Monoclinic Hf2FeNi6 from first principles

Hf2FeNi6 was derived from Hf2FeCo6 (C2/m; itself a constructed crystal) by replacing Co by Ni.

The geometry is from r2SCAN (VASP, 450 eV cutoff) under symmetry constraints. Single-point runs followed with OFR2 (VASP). Values from PBEsol (VASP) and the machine-learned potential MACE-MPA-0 follow a separate relaxation.

Computing times, on virtual CPUs of a shared Intel Xeon server
Method | k-points | One run
r2SCAN (VASP) | 8×8×5 | not given
r2SCAN (GPAW) | 8×8×5 | 17 min on 8 CPUs
PBEsol (VASP) | 8×8×5 | not given
OFR2 (VASP) | 8×8×5 | not given
MACE-MPA-0 | n/a | under 1 s on 1 CPU
PBEsol+DMFT (w2dynamics) | 8×8×6 | not given
One run is the wall time to compute the 9-atom cell from scratch, at fixed geometry with those k-points, plus any analysis of its bands, orbitals and charges, which differs between methods. DMFT's k-points and times are for primitive cells, which can have fewer atoms, and one run covers its bands and all the iterations of its loop.

r2SCAN tends to overstate a metal's moments. OFR2 is an orbital-free form of r2SCAN, made for metals, which takes the density's Laplacian in place of the kinetic energy density. The density of states is a broadened average over interpolated bands, and can be 20% or more from the value at the Fermi level itself. The spins were started parallel, and another order may lie lower.

Property | Method and value
Formation energy (eV/atom) | r2SCAN gives −0.391, PBEsol gives −0.431, MACE-MPA-0 gives −0.410
Spin moment per atom (μB) | r2SCAN gives 0.45, PBEsol gives 0.30, OFR2 gives 0.37
Volume per atom (Å³) | r2SCAN gives 12.66, PBEsol gives 12.36, MACE-MPA-0 gives 13.01
Bulk modulus (GPa) | MACE-MPA-0 gives 176
Density of states within 0.4 eV of E_F (states/eV per atom) | r2SCAN gives 0.75, PBEsol gives 0.96, OFR2 gives 0.87

It has no band gap in r2SCAN. Dynamical mean-field theory (PBEsol+DMFT in w2dynamics; U = 6.6 eV and J = 0.82 eV on Fe d; U = 8.5 eV and J = 0.93 eV on Ni d) describes the paramagnet at 600 K. Such results depend on U and J. The paramagnet is a bad metal, in which d electrons of Fe scatter too strongly to form quasiparticles, so it has no mass enhancement. It has unscreened d moments of up to 1.6 μB.

At 0 K, MACE-MPA-0 finds no imaginary vibration in a supercell of 72 atoms.

data_Hf2FeNi6
_symmetry_space_group_name_H-M 'C2/m'
_symmetry_Int_Tables_number 12
_cell_length_a 4.735
_cell_length_b 8.006
_cell_length_c 6.24
_cell_angle_alpha 90
_cell_angle_beta 105.61
_cell_angle_gamma 90
loop_
_atom_site_label
_atom_site_fract_x
_atom_site_fract_y
_atom_site_fract_z
Fe1 0 0 0
Ni1 0.25 0.25 0
Ni2 0.1212 0.1639 0.3439
Hf1 0.6048 0 0.2766